Relaxed crystal structures

TlCo2S2 (I4/mmm), relaxed in PBE:
{"group": "I4/mmm", "cell": {"a": 3.73, "c": 13.105}, "sites": [["Tl", "2a", 0, 0, 0], ["Co", "4d", 0, 0.5, 0.25], ["S", "4e", 0, 0, 0.3403]]}

LaCo2Zn2 (I4/mmm), relaxed in PBE:
{"group": "I4/mmm", "cell": {"a": 4.101, "c": 10.279}, "sites": [["La", "2a", 0, 0, 0], ["Zn", "4d", 0, 0.5, 0.25], ["Co", "4e", 0, 0, 0.3919]]}

La2CoH2 (I4/mmm), relaxed in PBE:
{"group": "I4/mmm", "cell": {"a": 3.631, "c": 13.413}, "sites": [["Co", "2a", 0, 0, 0], ["H", "4d", 0, 0.5, 0.25], ["La", "4e", 0, 0, 0.3686]]}

CoPd2H2 (I4/mmm), relaxed in PBE:
{"group": "I4/mmm", "cell": {"a": 2.91, "c": 11.543}, "sites": [["Co", "2a", 0, 0, 0], ["H", "4d", 0, 0.5, 0.25], ["Pd", "4e", 0, 0, 0.3521]]}
